Relaxed point defects in CuRh2Zr3Sn3 (Imm2)

Each is one defect in a periodic cell, named by the atoms that it adds and removes. Nearby atoms may have rearranged, and its site needn't be the most stable one. Unless it was free, the lattice is the bulk crystal's, which may come from another functional.

One Zr vacancy (Cu6Rh12Sn18Zr17), relaxed in r2SCAN:
53
Lattice="6.634 -6.6855 -3.1564 6.634 6.6855 3.1564 4.4226 0 12.6257" pbc="T T T"
Zr 6.635 -4.422 -1.567
Rh 8.838 -4.474 -0.021
Sn 6.633 -0.025 1.527
Sn 11.082 -0.008 1.537
Sn 6.634 -4.495 1.604
Zr 4.441 -2.27 1.596
Zr 8.822 -2.265 1.588
Sn 2.185 -0.014 1.554
Zr 4.446 2.233 1.582
Zr 8.819 2.234 1.577
Rh 11.051 -2.224 3.145
Rh 6.634 2.213 3.15
Rh 11.062 2.219 3.127
Rh 6.617 -2.244 3.182
Zr 2.225 -0.006 4.708
Zr 6.63 -0.006 4.707
Zr 11.042 0 4.673
Zr 6.636 4.423 4.736
Zr 11.058 -4.419 4.751
Sn 4.422 -2.241 4.786
Sn 8.845 -2.207 4.756
Sn 4.415 2.197 4.756
Sn 8.851 2.208 4.751
Rh 8.845 -4.455 6.338
Cu 4.423 -0.02 6.322
Cu 8.837 0.006 6.295
Cu 13.273 0.001 6.292
Rh 8.865 4.457 6.331
Sn 6.625 0.012 7.849
Sn 11.056 0.015 7.791
Sn 15.488 0.01 7.847
Sn 11.057 -4.457 7.926
Zr 8.849 -2.227 7.895
Zr 13.264 -2.229 7.896
Zr 8.838 2.245 7.9
Zr 13.271 2.236 7.91
Sn 6.634 4.486 7.906
Cu 11.059 -6.664 9.464
Rh 6.646 -2.216 9.46
Rh 11.059 -2.116 9.467
Rh 11.055 2.133 9.487
Rh 6.637 2.236 9.491
Zr 6.656 0.006 11.008
Zr 15.457 0.003 11.006
Sn 8.829 -2.198 11.105
Sn 13.285 -2.203 11.107
Sn 8.837 2.19 11.107
Sn 13.277 2.192 11.105
Zr 11.056 4.425 11.095
Cu 8.881 -0.013 12.596
Cu 13.226 -0.011 12.589
Rh 8.834 4.467 12.618
Sn 11.057 4.499 14.242

One Rh vacancy (Cu6Rh11Sn18Zr18), relaxed in r2SCAN:
53
Lattice="6.634 -6.6855 -3.1564 6.634 6.6855 3.1564 4.4226 0 12.6257" pbc="T T T"
Zr 6.635 -4.323 -1.631
Rh 8.825 -4.461 -0.014
Sn 2.196 0.011 1.532
Sn 6.635 0.002 1.509
Sn 11.075 0.012 1.529
Sn 6.635 -4.471 1.592
Zr 4.419 -2.245 1.595
Zr 8.853 -2.247 1.597
Zr 4.415 2.256 1.593
Zr 8.855 2.255 1.59
Rh 11.079 2.226 3.14
Rh 6.64 -2.216 3.158
Rh 11.057 -2.217 3.167
Rh 6.635 2.216 3.152
Zr 2.209 0.011 4.704
Zr 6.635 0.004 4.705
Zr 11.057 0.011 4.694
Zr 6.633 4.426 4.744
Zr 11.057 -4.435 4.757
Sn 4.423 -2.209 4.772
Sn 8.849 -2.2 4.786
Sn 4.419 2.206 4.76
Sn 8.853 2.209 4.758
Rh 8.846 -4.449 6.333
Cu 4.423 0 6.32
Cu 8.85 -0.005 6.322
Cu 13.265 -0.002 6.321
Rh 8.841 4.472 6.319
Sn 11.059 -0.013 7.842
Sn 11.058 -4.485 7.948
Sn 6.652 -0.005 7.854
Sn 15.462 -0.005 7.854
Zr 8.842 2.258 7.906
Zr 13.273 2.26 7.905
Sn 6.636 4.487 7.941
Zr 8.94 -2.256 7.971
Zr 13.173 -2.256 7.971
Rh 6.662 -2.223 9.454
Rh 6.634 2.237 9.489
Rh 11.057 2.195 9.489
Zr 11.056 -0.099 10.932
Zr 6.632 -0.004 11.011
Zr 15.481 -0.005 11.011
Sn 8.87 -2.187 11.069
Sn 13.245 -2.187 11.07
Sn 8.848 2.202 11.077
Sn 13.268 2.202 11.076
Zr 11.056 4.431 11.062
Cu 4.424 0.002 12.625
Cu 8.851 0.005 12.615
Cu 13.263 0.005 12.614
Rh 8.818 4.462 12.611
Sn 11.059 4.474 14.214

One Cu vacancy (Cu5Rh12Sn18Zr18), relaxed in r2SCAN:
53
Lattice="6.634 -6.6855 -3.1564 6.634 6.6855 3.1564 4.4226 0 12.6257" pbc="T T T"
Zr 6.634 -4.532 -1.628
Rh 8.839 -4.468 -0.004
Sn 2.25 -0.003 1.533
Sn 6.635 0 1.538
Sn 11.019 -0.002 1.532
Sn 6.634 -4.478 1.592
Zr 4.428 -2.257 1.584
Zr 8.839 -2.257 1.585
Zr 4.423 2.249 1.586
Zr 8.844 2.249 1.587
Rh 6.634 -2.218 3.161
Rh 11.064 -2.218 3.157
Rh 6.634 2.228 3.165
Rh 11.062 2.219 3.153
Zr 11.055 -4.428 4.737
Zr 2.213 0.004 4.711
Zr 6.632 0.006 4.705
Zr 11.053 0.004 4.708
Zr 6.634 4.539 4.681
Sn 4.425 -2.204 4.759
Sn 8.846 -2.202 4.762
Sn 4.437 2.223 4.76
Sn 8.832 2.222 4.762
Rh 8.842 -4.471 6.325
Cu 4.423 0.005 6.313
Cu 8.842 0.005 6.313
Cu 13.269 -0.001 6.31
Rh 8.835 4.467 6.314
Sn 11.057 -0.002 7.848
Sn 11.057 -4.467 7.902
Zr 8.835 -2.251 7.907
Zr 13.278 -2.253 7.903
Sn 6.634 0.003 7.862
Sn 15.479 0.002 7.863
Zr 8.841 2.259 7.905
Zr 13.273 2.253 7.901
Sn 6.633 4.479 7.905
Rh 6.637 -2.214 9.478
Rh 11.057 -2.234 9.479
Rh 6.635 2.215 9.48
Rh 11.057 2.22 9.474
Zr 11.056 -0.007 11.013
Sn 8.849 -2.204 11.078
Sn 13.266 -2.204 11.077
Zr 6.535 -0.002 11.09
Zr 15.575 -0.002 11.091
Sn 8.838 2.185 11.077
Sn 13.275 2.186 11.077
Zr 11.055 4.431 11.05
Cu 8.854 -0.005 12.621
Cu 13.259 -0.005 12.62
Rh 8.841 4.471 12.634
Sn 11.057 4.465 14.215

One Sn vacancy (Cu6Rh12Sn17Zr18), relaxed in r2SCAN:
53
Lattice="6.634 -6.6855 -3.1564 6.634 6.6855 3.1564 4.4226 0 12.6257" pbc="T T T"
Zr 6.635 -4.399 -1.603
Rh 8.848 -4.453 -0.002
Cu 4.408 0.02 0.014
Cu 8.861 0.015 0.018
Sn 2.177 0.003 1.529
Sn 6.634 0.022 1.508
Sn 11.092 0.003 1.532
Zr 4.404 -2.235 1.607
Zr 8.863 -2.238 1.608
Zr 4.363 2.259 1.638
Zr 8.905 2.258 1.642
Rh 11.046 -2.2 3.146
Rh 6.634 -2.179 3.167
Rh 6.634 2.207 3.169
Rh 11.055 2.234 3.156
Zr 11.063 -4.441 4.743
Zr 6.635 -0.051 4.661
Zr 2.217 0 4.685
Zr 11.05 0 4.683
Zr 6.633 4.425 4.719
Sn 4.404 -2.234 4.763
Sn 8.866 -2.235 4.761
Sn 4.426 2.198 4.785
Sn 8.843 2.2 4.787
Rh 8.829 -4.472 6.309
Cu 4.429 -0.016 6.297
Cu 8.84 -0.013 6.296
Cu 13.268 0.019 6.284
Rh 8.857 4.487 6.303
Sn 6.636 -0.003 7.842
Sn 11.046 0.015 7.835
Sn 15.49 0.007 7.837
Sn 11.058 -4.471 7.903
Zr 8.842 -2.252 7.9
Zr 13.27 -2.223 7.881
Zr 8.842 2.248 7.906
Zr 13.268 2.247 7.903
Sn 6.634 4.483 7.88
Rh 6.649 -2.216 9.489
Rh 11.061 -2.22 9.464
Rh 6.637 2.235 9.461
Rh 11.072 2.22 9.475
Zr 6.63 0.01 11.009
Zr 11.058 0.022 11.019
Zr 15.482 0 11.015
Sn 8.869 -2.169 11.087
Sn 13.247 -2.173 11.085
Sn 8.842 2.216 11.087
Sn 13.272 2.211 11.093
Zr 11.061 4.435 11.066
Cu 4.423 0.007 12.605
Rh 8.826 4.471 12.636
Sn 11.057 4.458 14.222
